Relaxed point defects in SbHg2Ag2Zr15 (P42/m)

Each is one defect in a periodic cell, named by the atoms that it adds and removes. Nearby atoms may have rearranged, and its site needn't be the most stable one. Unless it was free, the lattice is the bulk crystal's, which may come from another functional.

One Zr vacancy (Ag8Hg8Sb4Zr59), relaxed in r2SCAN+rVV10:
79
Lattice="0 0 11.1151 12.3999 0 0 0 12.3999 0" pbc="T T T"
Zr 9.312 0.044 0
Hg 1.219 2.494 0
Zr 4.337 2.484 0
Zr 10.53 2.555 0
Zr 5.605 4.937 0
Ag 8.695 4.97 0
Zr 11.911 5.174 0
Ag 3.742 7.41 0
Zr 6.799 7.454 0
Zr 1.813 9.684 0
Zr 8.052 9.912 0
Hg 11.159 9.901 0
Zr 3.081 12.339 0
Sb 6.192 12.393 0
Zr 7.425 2.491 1.402
Zr 2.525 4.965 1.374
Zr 9.87 7.44 1.37
Zr 4.94 9.907 1.4
Zr 0.015 12.375 1.383
Zr 0.01 3.127 2.749
Zr 9.907 4.36 2.747
Zr 4.937 0.636 2.773
Hg 9.927 1.239 2.775
Zr 2.481 1.884 2.772
Ag 4.961 3.726 2.777
Zr 7.442 5.584 2.786
Sb 12.394 6.196 2.808
Zr 4.95 6.812 2.783
Zr 2.497 8.047 2.803
Ag 7.435 8.672 2.774
Zr 12.398 9.28 2.785
Zr 9.924 10.509 2.779
Hg 2.469 11.147 2.771
Zr 7.453 11.756 2.782
Zr 0.002 0.008 4.167
Zr 7.424 2.498 4.157
Zr 2.503 4.977 4.171
Zr 9.897 7.433 4.171
Zr 4.978 9.907 4.158
Zr 3.102 -0.001 5.558
Sb 6.198 0.003 5.558
Zr 9.296 0.018 5.558
Hg 1.221 2.495 5.558
Zr 4.336 2.505 5.558
Zr 10.509 2.493 5.558
Zr 11.751 4.949 5.558
Zr 5.587 4.952 5.558
Ag 8.677 4.963 5.558
Ag 3.732 7.441 5.558
Zr 6.818 7.441 5.558
Zr 0.649 7.459 5.558
Zr 1.889 9.912 5.558
Zr 8.051 9.902 5.558
Hg 11.175 9.919 5.558
Zr 0.002 0.008 6.948
Zr 2.503 4.977 6.944
Zr 9.897 7.433 6.944
Zr 7.424 2.498 6.958
Zr 4.978 9.907 6.957
Zr 4.937 0.636 8.342
Hg 9.927 1.239 8.34
Zr 2.481 1.884 8.343
Ag 4.961 3.726 8.338
Zr 7.442 5.584 8.329
Sb 12.394 6.196 8.307
Zr 4.95 6.812 8.332
Zr 2.497 8.047 8.313
Ag 7.435 8.672 8.341
Zr 12.398 9.28 8.33
Zr 9.924 10.509 8.336
Hg 2.469 11.147 8.344
Zr 7.453 11.756 8.333
Zr 0.01 3.127 8.366
Zr 9.907 4.36 8.368
Zr 7.425 2.491 9.713
Zr 2.525 4.965 9.741
Zr 9.87 7.44 9.745
Zr 4.94 9.907 9.715
Zr 0.015 12.375 9.732
